Relaxed structures: amorphous Al50Hf50 oxynitride with 18% N

A learned potential made each cell by melting and quenching, and DFT then relaxed it at 0 K.

A cell of the glass, with its volume free (Al19Hf19N11O50), relaxed in r2SCAN+rVV10:
99
Lattice="10.4433 0 0 0 10.4433 0 0 0 10.4433" pbc="T T T"
O 0.82 6.605 0.066
O 8.946 4.48 0.415
Al 5.447 4.382 0.458
Al 6.034 7.804 0.555
O 7.508 8.848 0.673
O 4.371 8.449 0.791
O 6.191 0.671 0.902
Al 8.061 3.206 1.224
O 1.589 9.357 1.195
O 4.16 5.194 1.33
Hf 2.735 3.325 1.398
O 1.248 1.903 1.493
O 1.114 4.626 1.452
N 9.47 0.385 1.563
O 6.635 6.65 1.754
N 6.383 3.619 1.9
Al 0.813 6.346 1.911
O 9.856 7.572 1.894
Al 7.646 10.29 1.856
Al 3.115 8.677 2.044
Al 5.651 1.87 2.154
O 3.903 1.795 2.389
Al 8.175 7.33 2.424
Al 10.387 1.697 2.738
O 9.013 2.89 2.657
N 2.281 7.175 2.671
Al 3.538 5.887 2.83
Hf 10.372 9.367 2.823
O 6.852 1.043 3.162
O 8.058 8.982 3.182
O 3.027 4.259 3.341
O 4.002 9.61 3.309
Hf 6.357 5.047 3.408
O 1.387 0.332 3.52
O 0.313 5.788 3.523
O 8.179 5.884 3.542
Al 3.149 0.694 3.583
O 4.883 6.46 3.925
O 0.577 2.859 4.109
Hf 9.617 4.387 4.143
N 9.417 0.686 4.281
Al 7.94 1.824 4.273
O 5.334 3.65 4.558
O 7.754 3.61 4.71
N 10.21 8.387 4.708
Hf 1.236 6.986 4.923
O 3.088 1.68 5.044
O 2.692 8.257 5.038
Hf 4.565 8.362 5.186
Hf 3.417 3.683 5.282
Hf 8.63 9.397 5.333
Hf 0.641 1.232 5.41
O 1.968 5.045 5.662
O 6.631 9.125 5.699
O 7.27 1.424 5.912
O 9.876 5.302 5.993
Hf 6.36 3.478 6.376
O 4.498 10.062 6.36
O 1.829 10.329 6.351
Al 6.172 0.204 6.714
O 10.309 2.729 6.666
O 7.082 5.662 6.711
O 9.755 0.107 6.8
Al 0.784 4.295 6.776
O 4.138 7.241 6.871
N 4.652 4.404 6.986
O 1.122 7.321 6.973
O 2.47 2.802 7.139
Al 8.768 6.186 7.078
O 8.714 7.977 7.281
Hf 3.236 0.85 7.416
O 5.267 1.822 7.417
Hf 0.775 9.2 7.667
O 7.806 3.358 7.774
Hf 8.857 1.665 7.862
Hf 5.516 6.214 7.939
Al 2.555 6.793 7.951
O 1.487 5.099 8.203
N 7.301 0.227 8.342
Hf 3.37 3.932 8.626
O 9.209 5.407 8.604
O 1.689 0.514 8.768
N 2.421 8.351 8.948
O 3.749 5.869 9.021
Hf 7.99 8.909 9.028
O 4.334 0.075 9.088
N 5.933 7.953 9.133
Al 7.948 4.314 9.311
O 9.923 2.163 9.433
Al 4.16 8.796 9.441
Hf 5.801 1.449 9.524
N 10.095 9.289 9.485
O 6.391 5.135 9.587
O 1.89 3.359 9.943
Hf 0.37 4.722 9.98
O 7.433 2.653 10.086
N 4.47 2.984 10.166
Al 1.08 8.3 10.247
Hf 0.479 0.743 10.398

A cell of the glass, with its volume free (Al19Hf19N11O50), relaxed in r2SCAN+rVV10:
99
Lattice="10.4731 0 0 0 10.4731 0 0 0 10.4731" pbc="T T T"
Al 9.327 4.05 0.243
Al 9.805 1.337 0.332
N 2.402 4.868 0.268
O 1.82 7.738 0.31
Al 0.784 9.153 0.62
Hf 3.664 0.572 0.686
O 4.598 9.152 0.92
Al 1.59 3.374 0.984
O 9.219 5.655 0.967
O 9.65 8.467 1.035
O 8.439 2.737 1.161
Hf 4.17 4.626 1.202
O 7.462 10.292 1.29
N 4.876 6.525 1.478
N 2.956 2.31 1.64
Hf 6.632 1.805 1.807
Hf 3.272 7.827 1.82
O 2.017 9.767 1.857
O 10.185 1.044 2.093
O 7.437 7.422 2.146
O 5.618 3.503 2.347
O 0.475 3.837 2.416
Al 8.363 9.086 2.4
O 4.943 0.784 2.538
Al 8.589 6.031 2.526
O 3.163 4.631 3.043
Al 5.854 7.029 3.031
O 8.1 4.41 3.164
O 2.064 6.968 3.203
Hf 9.388 2.659 3.302
Hf 0.878 0.031 3.544
O 7.554 1.766 3.537
Al 5.377 9.883 3.549
Hf 3.499 2.67 3.615
N 4.478 8.266 3.624
O 9.756 9.228 3.603
O 7.098 9.371 3.761
Al 6.41 3.993 3.941
Hf 1.252 5.114 3.852
N 9.666 6.431 3.937
N 6.381 5.862 4.346
O 2.724 0.887 4.364
O 0.044 1.505 4.628
O 5.131 2.959 4.742
O 10.059 3.98 4.931
O 1.446 9.052 4.937
O 2.139 3.563 4.965
Hf 2.966 7.694 4.973
O 5.417 0.09 5.184
Hf 8.441 5.244 5.283
Hf 10.244 7.813 5.272
O 7.432 3.529 5.494
Al 7.107 9.572 5.548
O 1.464 6.346 5.619
Al 5.64 6.487 5.892
O 3.927 6.23 6.01
Hf 6.266 1.919 6.125
Hf 3.481 0.297 6.189
Hf 0.755 2.696 6.243
O 8.757 8.915 6.219
O 6.334 8.111 6.265
O 7.599 0.481 6.585
O 3.508 8.817 6.671
N 9.263 6.414 6.779
Al 2.544 5.401 7.014
O 2.048 1.441 7.143
O 6.668 5.745 7.115
N 4.712 1.356 7.289
O 9.688 1.953 7.308
O 0.947 4.421 7.399
O 0.733 9.909 7.577
O 3.638 4.17 7.672
Hf 7.731 7.603 7.726
Hf 9.345 10.283 7.789
O 6.662 2.887 7.99
Al 10.007 5.279 8.041
O 2.329 6.739 8.228
Al 3.382 8.187 8.336
Al 8.389 2.477 8.376
Al 1.774 0.404 8.71
Hf 4.323 2.707 8.696
Hf 6.752 4.85 8.873
O 9.142 8.537 8.877
N 8.736 4.18 8.959
O 4.72 7.245 8.993
O 6.586 9.202 9.123
O 3.007 9.678 9.219
O 0.015 6.256 9.415
N 8.511 0.997 9.452
O 2.849 1.663 9.589
N 7.469 6.639 9.636
Al 1.716 6.244 9.822
Al 7.013 0.139 10.013
O 0.589 0.159 10.132
O 5.343 4.041 10.057
Al 9.188 7.188 10.26
O 5.572 1.217 10.421
Hf 5.868 7.779 10.407
O 0.212 2.891 10.457

A cell of the glass, with its volume free (Al19Hf19N11O50), relaxed in r2SCAN+rVV10:
99
Lattice="10.5518 0 0 0 10.5518 0 0 0 10.5518" pbc="T T T"
N 1.393 9.54 0.127
Hf 8.019 1.429 0.253
N 5.503 5.342 0.487
O 6.55 2.931 0.681
Hf 4.418 3.663 0.674
O 8.944 10.028 0.811
O 7.994 5.879 1.034
O 2.727 4.834 1.123
N 3.379 7.749 1.074
Hf 8.369 7.891 1.067
O 9.331 2.697 1.313
Al 0.503 3.286 1.323
O 4.826 10.521 1.47
O 6.261 7.7 1.671
O 10.46 7.399 1.889
Hf 1.454 8.733 1.925
O 1.62 2.249 2.135
Al 3.199 6.226 2.069
O 7.562 1.016 2.295
Hf 6.325 5.62 2.397
Hf 4.794 8.899 2.511
O 4.817 3.763 2.616
O 10.434 4.516 2.561
Hf 6.181 2.337 2.939
Al 9.104 3.372 2.951
Al 0.179 6.146 3.104
O 8.485 8.574 3.076
Hf 9.078 0.011 3.275
O 1.92 6.296 3.302
O 4.5 6.354 3.255
N 0.619 10.113 3.34
O 2.998 8.993 3.358
N 7.436 3.962 3.46
Hf 1.33 1.597 3.958
N 9.838 2.074 4.083
O 7.01 6.547 4.162
O 5.618 9.238 4.428
N 5.384 1.636 4.616
Al 1.889 9.498 4.612
O 10.003 6.5 4.668
O 2.467 3.076 4.911
Hf 8.313 7.921 5.03
N 8.119 10.338 5.045
Hf 3.124 6.258 5.076
Al 6.318 0.249 5.334
Hf 6.976 4.821 5.339
Al 4.194 2.762 5.418
O 1.977 7.927 5.498
N 2.235 0.387 5.598
O 5.054 4.386 5.577
Al 9.423 2.591 5.793
Al 5.376 8.326 5.936
O 9.968 8.91 6.12
O 7.754 3.129 6.232
O 4.725 6.772 6.172
Al 9.921 5.61 6.26
O 8.213 6.01 6.347
N 10.471 3.91 6.515
Al 1.811 3.594 6.565
O 6.993 8.436 6.62
Al 9.07 10.378 6.637
N 2.571 5.257 6.654
Al 0.809 8.101 6.787
O 9.705 1.406 7.044
O 4.635 9.506 6.951
O 6.592 0.772 7.094
O 3.824 2.864 7.131
Al 3.022 10.295 7.117
O 0.053 6.7 7.468
Al 6.938 2.399 7.669
Hf 4.432 5.103 7.678
O 1.725 9.075 7.924
O 1.535 2.594 8.077
O 5.936 3.69 8.333
O 8.612 9.892 8.286
Hf 6.57 9.59 8.378
O 3.424 0.543 8.614
Hf 10.17 2.995 8.619
Al 3.19 2.297 8.708
O 6.327 6.085 8.698
O 3.833 6.699 8.928
O 8.065 2.698 9.049
O 9.22 4.965 9.131
Al 10.195 6.44 9.167
O 3.393 4.127 9.281
Hf 2.663 8.255 9.644
O 4.616 9.121 9.621
O 6.385 0.561 9.781
O 9.97 1.304 9.799
Hf 7.219 4.628 9.787
O 1.328 6.524 9.75
Hf 10.172 9.867 9.765
O 9.587 7.865 9.927
O 7.093 8.357 9.93
Al 2.072 4.993 10.04
Al 4.603 0.316 10.241
O 0.76 3.821 10.229
Hf 5.429 7.204 10.178
O 3.927 1.955 10.379

A cell of the glass, with its volume free (Al19Hf19N11O50), relaxed in r2SCAN+rVV10:
99
Lattice="10.6961 0 0 0 10.6961 0 0 0 10.6961" pbc="T T T"
Hf 10.051 6.156 0.061
Hf 7.289 8.76 0.235
Hf 5.249 2.599 0.312
Al 8.229 3.172 0.276
N 8.111 6.94 0.304
Al 1.38 9.032 0.414
O 9.462 1.844 0.469
Al 4.246 9.977 0.69
O 8.69 10.108 0.736
O 6.679 3.909 0.923
N 3.807 4.006 1.009
Hf 0.681 2.131 1.133
O 4.619 0.934 1.19
O 9.01 4.553 1.268
Hf 3.505 6.133 1.266
O 0.695 10.553 1.257
Hf 7.151 5.713 1.642
O 2.115 7.933 1.689
O 0.429 5.98 1.761
N 5.359 6.678 1.938
Al 9.877 10.143 2.016
O 4.377 9.517 2.381
O 2.309 2.141 2.55
O 7.139 8.827 2.541
O 10.068 8.434 2.563
Al 3.343 3.593 2.743
Al 0.823 7.399 2.732
O 10.466 2.902 2.897
Al 5.445 8.247 2.882
Hf 10.018 4.865 3.062
Hf 3.921 0.751 3.218
N 3.133 5.37 3.305
Al 8.53 7.905 3.347
O 9.334 0.314 3.397
N 8.279 6.087 3.392
O 4.612 2.677 3.566
O 0.634 6.436 4.184
O 2.544 10.442 4.186
N 7.629 2.083 4.329
Al 4.648 5.905 4.299
O 5.508 0.425 4.465
O 5.138 7.667 4.508
Hf 7.481 10.676 4.524
Hf 9.666 1.969 4.605
O 5.924 4.733 4.648
O 8.461 8.747 4.839
Al 2.12 5.682 4.866
O 9.534 4.202 4.985
O 1.381 4.123 5.219
Hf 5.918 2.63 5.264
Hf 7.727 5.333 5.449
O 3.629 5.962 5.796
O 8.732 0.518 5.956
N 0.65 1.208 5.998
Hf 2.288 10.32 6.074
O 3.865 2.276 6.186
Al 10.599 5.064 6.233
O 6.851 6.918 6.293
Al 5.382 8.081 6.282
O 9.339 6.422 6.354
Al 8.214 8.059 6.45
O 0.766 9.179 6.527
Hf 1.885 2.766 6.568
O 3.94 9.25 6.614
O 6.705 9.364 6.601
O 7.421 3.816 6.665
O 1.23 6.204 6.752
N 6.293 1.626 7.23
Hf 10.123 0.025 7.294
O 10.689 3.639 7.348
O 9.272 8.779 7.664
O 2.68 0.91 7.845
Al 4.495 1.588 7.825
Hf 3.097 6.138 7.838
O 2.598 4.124 7.936
O 4.843 7.261 7.881
Al 6.59 10.616 7.879
Al 7.695 2.629 7.962
Hf 0.262 7.654 7.963
O 2.245 7.955 8.289
O 8.868 1.298 8.417
O 4.951 10.667 8.621
O 10.225 5.86 8.799
Hf 4.02 8.893 8.767
Al 10.231 4.039 8.962
O 0.364 10.596 9.069
O 4.419 2.725 9.24
O 8.495 3.723 9.262
O 7.485 9.986 9.302
Al 1.96 0.466 9.417
N 3.097 5.956 9.939
Hf 2.611 3.925 9.955
Al 8.496 0.659 10.099
O 0.259 7.933 10.22
N 2.815 9.78 10.283
O 7.079 1.793 10.388
O 2.092 1.867 10.412
N 0.557 3.966 10.5
O 5.301 8.828 10.545

A cell of the glass, with its volume free (Al19Hf19N11O50), relaxed in r2SCAN+rVV10:
99
Lattice="10.5786 0 0 0 10.5786 0 0 0 10.5786" pbc="T T T"
N 5.148 3.65 0.021
O 0.215 7.472 0.214
Al 6.391 10.151 0.498
N 1.646 9.857 0.636
Al 5.734 5.271 0.742
O 10.381 1.353 0.859
O 8.142 10.155 0.912
O 7.353 6.22 0.986
O 9.125 3.731 1.102
Al 4.502 8.246 1.128
O 4.471 6.44 1.301
Al 3.012 5.377 1.399
N 3.015 1.496 1.667
Hf 5.011 2.428 1.711
Al 0.397 7.239 1.897
N 5.697 9.512 2.138
O 6.111 4.423 2.377
Hf 8.156 4.951 2.432
O 3.584 4.073 2.481
O 1.849 6.255 2.479
Hf 2.13 10.119 2.508
Hf 10.047 2.263 2.607
O 6.735 1.674 2.673
O 9.926 6.051 2.731
O 3.467 8.524 2.688
Hf 7.514 10.335 2.894
O 0.704 8.567 2.973
N 0.909 3.476 3.258
N 0.875 0.813 3.617
Hf 2.532 2.279 3.647
Al 0.727 5.2 3.59
O 8.668 8.871 3.71
O 8.991 0.875 3.82
O 4.662 2.469 3.811
O 8.711 3.422 3.767
Al 4.901 4.423 3.814
Al 4.745 9.647 3.817
O 3.394 0.19 4.225
O 7.639 5.96 4.217
Hf 2.624 7.329 4.247
Al 6.273 2.027 4.48
Hf 10.439 9.759 4.545
O 6.211 10.539 4.582
N 4.093 5.875 4.666
Al 8.316 7.478 4.726
O 6.236 3.807 4.934
N 1.372 5.874 5.164
O 4.161 8.533 5.203
O 1.615 8.931 5.264
Hf 9.22 2.21 5.571
O 2.961 3.19 5.633
Al 7.573 4.764 5.557
O 6.963 8.14 5.636
O 9.692 7.353 5.711
N 7.364 1.718 6.006
O 9.216 4.358 6.107
Al 2.818 4.965 6.076
Hf 5.31 6.904 6.147
Al 2.914 9.816 6.087
N 9.414 10.44 6.247
Hf 7.37 10.024 6.286
O 1.603 0.816 6.743
O 4.264 0.241 6.797
Hf 10.559 5.898 6.778
O 6.698 5.547 6.872
Hf 3.233 1.902 7.179
O 4.145 5.504 7.233
O 1.586 4.774 7.449
Al 10.576 0.517 7.548
O 9.64 2.126 7.591
O 5.236 8.049 7.705
O 2.712 9.118 7.811
O 5.39 2.398 7.997
Hf 7.345 1.843 8.108
O 6.677 10.435 8.096
O 0.487 7.352 8.201
Hf 5.546 4.559 8.375
Hf 4.552 9.543 8.646
O 3.381 3.379 8.66
O 7.538 3.729 8.754
O 9.896 5.163 8.951
Al 1.912 4.287 9.109
O 3.312 0.947 9.189
O 8.411 7.663 9.219
N 0.189 10.365 9.176
Al 9.888 6.853 9.424
Hf 1.522 8.723 9.454
Al 4.547 2.226 9.608
O 0.869 2.911 9.596
O 5.85 6.022 9.626
Hf 9.445 3.359 9.705
O 8.436 1.491 9.756
Al 7.021 7.244 10.053
O 3.542 8.576 10.194
O 5.972 8.666 10.276
Al 9.463 0.222 10.415
O 2.209 5.251 10.485
O 5.525 0.998 10.573
Hf 1.744 1.156 10.568

A cell of the glass, with its volume free (Al19Hf19N11O50), relaxed in r2SCAN+rVV10:
99
Lattice="10.5691 0 0 0 10.5691 0 0 0 10.5691" pbc="T T T"
Al 5.324 6.963 0.283
O 8.662 2.018 0.459
O 3.71 6.986 0.835
O 9.53 4.98 0.877
Hf 2.245 5.779 0.898
O 0.694 1.173 1.05
O 3.275 2.486 1.017
Hf 10.452 3.157 1.027
O 6.177 3.482 1.02
Hf 5.028 10.191 1.102
N 3.029 10.243 1.34
O 6.271 6.361 1.681
Hf 9.872 6.904 1.717
O 1.476 4.073 1.792
Al 9.006 9.788 1.774
O 6.454 0.646 1.996
O 0.033 8.984 2.037
Hf 7.54 2.237 2.079
O 8.195 8.245 2.083
Al 5.981 4.718 2.264
O 1.205 6.665 2.546
Hf 1.43 10.369 2.564
O 4.222 4.677 2.651
O 5.291 8.721 2.651
O 9.46 3.014 2.841
Al 6.721 7.653 2.827
O 8.937 0.591 2.878
Hf 2.814 2.877 2.944
O 9.206 5.944 3.339
N 7.076 4.138 3.582
N 1.281 1.642 3.747
O 4.34 1.833 3.702
Al 4.158 8.767 4.047
N 2.421 9.396 4.038
Al 9.838 1.617 4.074
Al 8.909 4.205 4.057
Al 3.841 5.262 4.266
Hf 1.555 7.606 4.258
O 2.3 4.392 4.399
N 7.016 7.099 4.568
N 3.617 7.063 4.659
O 10.183 8.099 4.789
Al 6.583 5.306 5.002
Al 9.017 6.737 4.992
Al 4.936 0.965 5.068
O 5.245 9.749 5.098
O 8.959 2.748 5.203
O 10.25 0.465 5.38
O 9.96 5.079 5.459
N 4.916 4.911 5.705
Hf 1.563 1.199 5.788
Al 1.253 4.647 5.816
O 7.931 10.05 5.826
O 1.397 6.584 6.076
Hf 6.734 8.501 6.122
O 3.579 1.147 6.234
O 6.149 1.784 6.18
Hf 9.909 9.351 6.404
N 0.839 2.976 6.643
N 7.408 4.75 6.604
O 8.523 7.405 6.603
Al 5.889 3.615 6.73
Hf 3.649 6.519 6.687
O 1.365 9.886 6.738
Al 7.57 0.723 7.079
Hf 9.264 3.679 7.122
O 2.645 4.85 7.134
O 5.125 7.791 7.268
Al 0.923 6.877 7.808
O 8.515 1.982 7.92
O 6.17 10.438 7.867
Hf 4.64 1.235 8.002
O 8.964 10.215 8.078
O 2.478 7.606 8.167
O 10.46 8.239 8.162
O 0.278 5.319 8.256
Hf 7.347 6.12 8.338
Al 2.03 9.364 8.296
N 5.324 3.12 8.361
O 7.182 8.267 8.399
Hf 1.75 3.646 8.498
Al 5.419 8.987 8.643
O 3.719 9.892 8.646
O 2.894 2.043 8.789
O 8.557 4.649 8.888
Al 8.844 8.681 9.153
O 1.03 10.505 9.299
Hf 9.708 1.028 9.506
O 5.766 5.911 9.516
N 0.204 2.87 9.573
Al 9.825 5.545 9.769
O 8.767 7.014 9.856
O 3.012 4.586 9.961
O 4.844 1.11 10.182
Hf 4.669 3.303 10.228
O 5.555 8.685 10.394
Hf 2.398 0.953 10.472
O 0.659 6.54 10.547
O 8.966 9.875 10.554
